Computed properties of RaSr2Hg6As6 (P-31m)

RaSr2Hg6As6 was derived from RaCd2As2 (P-3m1; itself a constructed crystal) by replacing 66.7% of the Ra by Sr in an ordered pattern, then replacing Cd by Hg.

Structure relaxed by r2SCAN in the program VASP. Relaxed separately: PBEsol (VASP) and the machine-learned potential PET-MAD-S 1.6.

Computing times, on virtual CPUs of a shared Intel Xeon server
Method | k-points | One run
r2SCAN (VASP) | 4×5×5 | 3.6 min on 4 CPUs
PBEsol (VASP) | 4×5×5 | 3.9 min on 2 CPUs
SCAN (VASP) | 4×5×5 | 9.8 min on 2 CPUs
MS0 (VASP) | 4×5×5 | 3.7 min on 12 CPUs
HSE06 (VASP) | 6×6×6 | 1.9 h on 16 CPUs
PET-MAD-S 1.6 | n/a | under 1 s on 1 CPU
One run is the wall time to compute the 15-atom cell from scratch, at fixed geometry with those k-points, plus any analysis of its bands, orbitals and charges, which differs between methods. HSE06 (VASP) takes its exact exchange from every second k-point along each axis.

The density of states is a broadened average over interpolated bands, and can be 20% or more from the value at the Fermi level itself.

The crystal is trigonal (P-31m). Its primitive cell in POSCAR format:
RaSr2Hg6As6
1.0
0 0 7.6238
0 7.8959 0
-6.8381 -3.948 0
As Hg Ra Sr
6 6 1 2
Direct
0.741 0.3385 0
0.741 0.6615 0.6615
0.741 0 0.3385
0.259 0 0.6615
0.259 0.3385 0.3385
0.259 0.6615 0
0.3489 0.3327 0
0.3489 0.6673 0.6673
0.3489 0 0.3327
0.6511 0 0.6673
0.6511 0.3327 0.3327
0.6511 0.6673 0
0 0 0
0 0.3333 0.6667
0 0.6667 0.3333

Formation energy (eV/atom): r2SCAN gives −0.497, PBEsol gives −0.427, PET-MAD-S 1.6 gives −0.449
Volume per atom (Å³): r2SCAN gives 27.44, PBEsol gives 26.46, PET-MAD-S 1.6 gives 27.65
Bulk modulus (GPa): PET-MAD-S 1.6 gives 45
Density of states within 0.4 eV of E_F (states/eV per atom): r2SCAN gives 0.09, PBEsol gives 0.11
Highest phonon at Γ (cm⁻¹): PBEsol gives 190, PET-MAD-S 1.6 gives 191

It has no band gap in r2SCAN, and the states at the Fermi level are mainly As p. It has none in HSE06 either. With 5×6×6 k-points in place of 4×5×5, r2SCAN gives a density of states within 0.4 eV of E_F of 0.11 states/eV per atom.

At 0 K, PBEsol finds no imaginary vibration at the zone centre.